Relaxed surfaces of Ti6Si2B (P-62m)

Miller indices refer to the conventional cell with roughly a = 6.8 Å, c = 3.3 Å. A slab's termination, or an adsorbate's site, needn't be the most stable one. Unless it was free, the lattice is the bulk crystal's, which may come from another functional.

A (11-20) slab (4 B, 8 Si and 24 Ti atoms), relaxed in r2SCAN with the first 13 atoms held:
36
Lattice="3.3053 0 0 0 11.7284 0 0 0 27.2811" pbc="T T F"
B 1.653 0 11.544
Si 0 3.909 11.544
Si 0 7.819 11.544
Ti 1.653 5.864 12.219
Ti 1.653 2.347 12.899
Ti 1.653 9.381 12.899
Ti 0 0 13.16
Ti 0 4.465 14.121
Ti 0 7.264 14.121
Si 0 1.955 14.929
B 1.653 5.864 14.929
Si 0 9.774 14.929
Ti 1.653 0 15.605
Ti 0 4.512 7.405
Ti 0 7.216 7.405
Si 0 2.009 8.17
B 1.653 5.864 8.24
Si 0 9.72 8.17
Ti 1.653 0 8.784
Ti 1.653 3.551 9.513
Ti 1.653 8.177 9.513
Ti 0 5.864 9.831
Ti 0 1.398 10.721
Ti 0 10.331 10.721
Ti 1.653 3.514 16.307
Ti 1.653 8.215 16.307
Ti 0 5.864 16.565
Ti 0 1.395 17.493
Ti 0 10.333 17.493
B 1.653 0 18.389
Si 0 3.914 18.357
Si 0 7.814 18.357
Ti 1.653 5.864 18.831
Ti 1.653 2.224 19.507
Ti 1.653 9.505 19.507
Ti 0 0 20.003

A (11-21) slab (5 B, 10 Si and 30 Ti atoms), relaxed in r2SCAN with the first 15 atoms held:
45
Lattice="7.535 0 0 -1.5926 7.3648 0 0 0 25.3967" pbc="T T F"
Ti 3.393 0.467 10.715
Ti -0.261 3.415 10.715
Si 5.942 1.139 10.951
Si -0.143 6.049 10.951
Ti 2.174 2.694 12.08
B 3.625 4.492 12.134
Ti 0.35 0.434 12.606
Ti 5.802 4.962 12.752
Ti 3.624 6.72 12.752
Ti 4.843 2.264 13.081
Ti 1.189 5.212 13.081
Si 2.9 0.481 13.316
Si -0.143 2.936 13.316
Ti 3.624 4.491 14.445
B 5.075 6.289 14.499
Ti 5.263 6.523 7.404
B 0.664 0.823 7.593
Ti 2.843 1.361 7.967
Ti 0.729 3.067 7.967
Ti 3.354 4.157 8.034
Si 5.943 4.242 8.446
Si 2.89 6.705 8.446
Ti 5.902 1.611 8.458
Ti 0.327 6.109 8.458
B 2.174 2.695 9.741
Ti 0.73 0.905 9.801
Ti 4.84 5.999 10.182
Ti 4.365 3.156 10.372
Ti 2.162 4.934 10.372
Ti 1.792 2.221 14.985
Ti 6.654 1.155 15.107
Ti -0.278 6.748 15.107
Ti 6.304 4.042 15.46
Ti 2.619 7.016 15.46
Si 4.332 2.288 15.673
Si 1.321 4.718 15.673
Ti 5.068 6.281 16.849
B 0.612 0.759 16.859
Ti 3.3 4.09 17.278
Ti 2.795 1.204 17.474
Ti 0.586 2.986 17.474
Ti 5.685 1.513 17.68
Ti 0.277 5.876 17.68
Si 5.889 4.113 18.1
Si 2.776 6.625 18.1

A (10-10) slab (3 B, 6 Si and 18 Ti atoms), relaxed in r2SCAN with the first 12 atoms held:
27
Lattice="3.3053 0 0 0 6.7714 0 0 0 31.7374" pbc="T T F"
Ti 0 4.194 12.659
Si 0 0 13.214
Ti 1.653 2.031 13.607
Ti 1.653 5.416 14.776
Si 0 3.386 15.169
Ti 0 0.808 15.724
B 1.653 0 17.124
Ti 1.653 2.71 17.124
Ti 0 5.155 17.124
Ti 0 0.808 18.523
Si 0 3.386 19.078
Ti 1.653 5.416 19.471
Si 0 3.478 7.426
Ti 1.653 5.308 7.881
Ti 1.653 2.066 8.876
Si 0 0.024 9.265
Ti 0 4.215 9.901
Ti 0 1.763 11.248
B 1.653 3.355 11.274
Ti 1.653 6.118 11.251
Ti 1.653 2.032 20.703
Si 0 0.025 21.016
Ti 0 4.195 21.554
Ti 1.653 6.007 22.876
Ti 0 1.801 23.04
B 1.653 3.482 22.981
Ti 0 4.376 24.273

A (20-21) slab (5 B, 10 Si and 30 Ti atoms), relaxed in r2SCAN with the first 16 atoms held:
45
Lattice="6.7714 0 0 3.3857 8.8369 0 0 0 25.0081" pbc="T T F"
Ti 8.387 7.418 11.078
Ti 8.127 4.624 11.737
Si 6.771 2.351 11.809
Ti 5.963 6.489 12.125
Ti 2.578 1.983 12.224
Ti 4.061 8.654 12.174
B 6.771 8.654 12.174
Si 3.386 6.121 12.54
Ti 4.741 3.848 12.612
Ti 5.002 1.054 13.271
Ti 8.127 7.097 13.93
Si 6.771 4.824 14.002
Ti 2.578 0.125 14.318
B 3.386 2.29 14.368
Ti 7.447 2.29 14.368
Ti 2.578 4.455 14.418
Si 3.404 6.159 7.351
Ti 4.701 8.387 7.546
Ti 5.988 1.564 7.76
Ti 5.957 5.823 7.817
Ti 4.157 3.659 7.934
B 6.604 3.648 7.981
Si 3.427 1.09 8.052
Ti 8.212 7.706 8.314
Ti 8.368 4.913 8.772
Ti 1.368 2.159 9.48
Si 3.374 8.751 9.647
Ti 5.931 4.034 10.022
Ti 4.054 6.213 9.958
B 6.794 6.166 9.962
Ti 5.963 8.343 10.012
Si 3.341 3.666 10.343
Ti 4.724 1.386 10.389
Si 3.379 8.58 14.705
Ti 4.764 6.328 14.845
Ti 5.026 3.548 15.555
Ti 4.787 0.775 16.039
Si 6.792 7.348 16.341
Ti 7.527 4.773 16.417
Ti 2.596 2.651 16.528
B 3.322 4.883 16.461
Ti 9.39 6.994 16.639
Ti 4.686 8.784 16.853
Si 6.785 2.293 16.995
Ti 4.99 5.804 17.525

A (21-30) slab (5 B, 10 Si and 30 Ti atoms), relaxed in r2SCAN with the first 15 atoms held:
45
Lattice="3.3053 0 0 0 17.9154 0 0 0 25.0435" pbc="T T F"
Ti 1.653 0.767 10.599
Ti 1.653 4.35 10.602
B 1.653 12.797 11.044
Si 0 8.958 11.783
Ti 1.653 15.358 11.931
Ti 0 2.501 12.203
Si 0 5.119 12.522
Ti 0 13.102 12.631
Ti 0 17.668 12.732
Ti 1.653 7.166 12.816
Ti 1.653 10.748 12.818
B 1.653 1.28 13.261
Si 0 15.356 13.999
Ti 1.653 3.841 14.148
Ti 0 8.9 14.419
Si 0 14.132 7.445
Ti 1.653 2.531 7.651
Ti 0 7.623 7.817
Si 0 10.214 8.121
Ti 0 0.352 8.247
Ti 0 4.852 8.305
Ti 1.653 12.325 8.314
Ti 1.653 15.803 8.45
B 1.653 6.443 8.876
Si 0 2.568 9.61
Ti 1.653 8.923 9.722
Ti 0 14.026 10.014
Si 0 16.648 10.305
Ti 0 6.706 10.446
Ti 0 11.275 10.51
Si 0 11.528 14.732
Ti 0 1.611 14.832
Ti 0 6.173 14.94
Ti 1.653 13.536 15.015
Ti 1.653 17.16 15.042
B 1.653 7.702 15.566
Si 0 3.855 16.247
Ti 1.653 10.146 16.209
Ti 0 15.273 16.738
Si 0 0.048 16.943
Ti 1.653 2.027 17.062
Ti 1.653 5.72 17.068
Ti 0 8.057 17.119
Ti 0 12.423 17.232
B 1.653 13.87 17.231

A (21-31) slab (6 B, 12 Si and 36 Ti atoms), relaxed in r2SCAN with the first 18 atoms held:
54
Lattice="7.535 0 0 -0.1427 9.4622 0 0 0 25.0108" pbc="T T F"
Ti 1.8 4.347 11.032
Ti 6.293 6.238 11.034
Si 1.307 6.948 11.095
B 6.667 1.028 11.401
Ti 6.666 3.339 11.443
Si 4.35 4.571 11.708
Ti 5.074 8.735 11.799
Ti 1.31 1.637 11.882
Ti 4.232 1.961 12.138
Ti 3.25 6.678 12.873
Ti 0.207 8.569 12.875
Si 2.757 9.279 12.935
B 0.582 3.359 13.242
Ti 0.581 5.67 13.284
Si 5.8 6.902 13.549
Ti 6.666 1.604 13.64
Ti 2.759 3.968 13.723
Ti 5.682 4.292 13.979
Ti 3.451 1.488 7.545
Si 5.872 2.273 7.471
Ti 6.265 9.244 7.518
Ti 3.641 8.107 7.751
B 3.523 5.833 7.95
Si 1.321 9.287 7.95
Ti 2.202 4.101 8.102
Ti 5.736 6.434 8.107
Ti 1.276 6.738 8.573
Si 7.365 4.586 9.148
Ti 0.338 1.935 9.178
Ti 4.765 3.93 9.174
B 5.097 8.131 9.544
Ti 5.187 1.006 9.645
Si 2.86 2.26 9.869
Ti 3.635 6.434 10.044
Ti 7.269 8.748 10.029
Ti 2.635 9.107 10.284
Ti 1.807 1.439 14.741
Ti 4.692 9.006 14.735
Si 4.375 2.141 14.774
B 2.055 5.689 15.112
Ti 1.996 8 15.059
Si 7.216 9.263 15.374
Ti 0.577 3.949 15.57
Ti 4.25 6.317 15.649
Ti 7.172 6.68 15.784
Ti 3.328 3.776 16.427
Ti 6.357 1.877 16.508
Si 5.832 4.546 16.666
B 3.388 8.151 16.847
Ti 3.662 0.928 16.966
Si 1.412 2.202 17.296
Ti 2.065 6.327 17.256
Ti 5.625 8.492 17.313
Ti 1.172 9.04 17.389
